Relaxed crystal structures

NaScMo2O8 (C2/c), relaxed in r2SCAN:
{"group": "C2/c", "cell": {"a": 10.074, "b": 5.395, "c": 13.827, "beta": 89.04}, "sites": [["Na", "4e", 0, 0.0722, 0.25], ["Sc", "4a", 0, 0, 0], ["Mo", "8f", 0.3233, 0.0317, 0.1252], ["O", "8f", 0.1539, 0.0792, 0.0931], ["O", "8f", 0.8987, 0.3217, 0.0433], ["O", "8f", 0.9141, 0.8177, 0.12], ["O", "8f", 0.3338, 0.901, 0.2384]]}

ScSnSbO6 (P312), relaxed in r2SCAN:
{"group": "P312", "cell": {"a": 5.227, "c": 4.552}, "sites": [["Sc", "1a", 0, 0, 0], ["Sn", "1d", "1/3", "2/3", 0.5], ["Sb", "1f", "2/3", "1/3", 0.5], ["O", "6l", 0.3489, 0.0104, 0.2627]]}

ScGeSbO6 (P42nm), relaxed in r2SCAN:
{"group": "P4_2nm", "cell": {"a": 4.631, "c": 9.161}, "sites": [["Sc", "2a", 0, 0, 0], ["Sb", "2a", 0, 0, 0.3332], ["Ge", "2a", 0, 0, 0.6679], ["O", "4c", 0.316, 0.316, 0.0066], ["O", "4c", 0.3045, 0.3045, 0.3216], ["O", "4c", 0.2931, 0.2931, 0.6742]]}
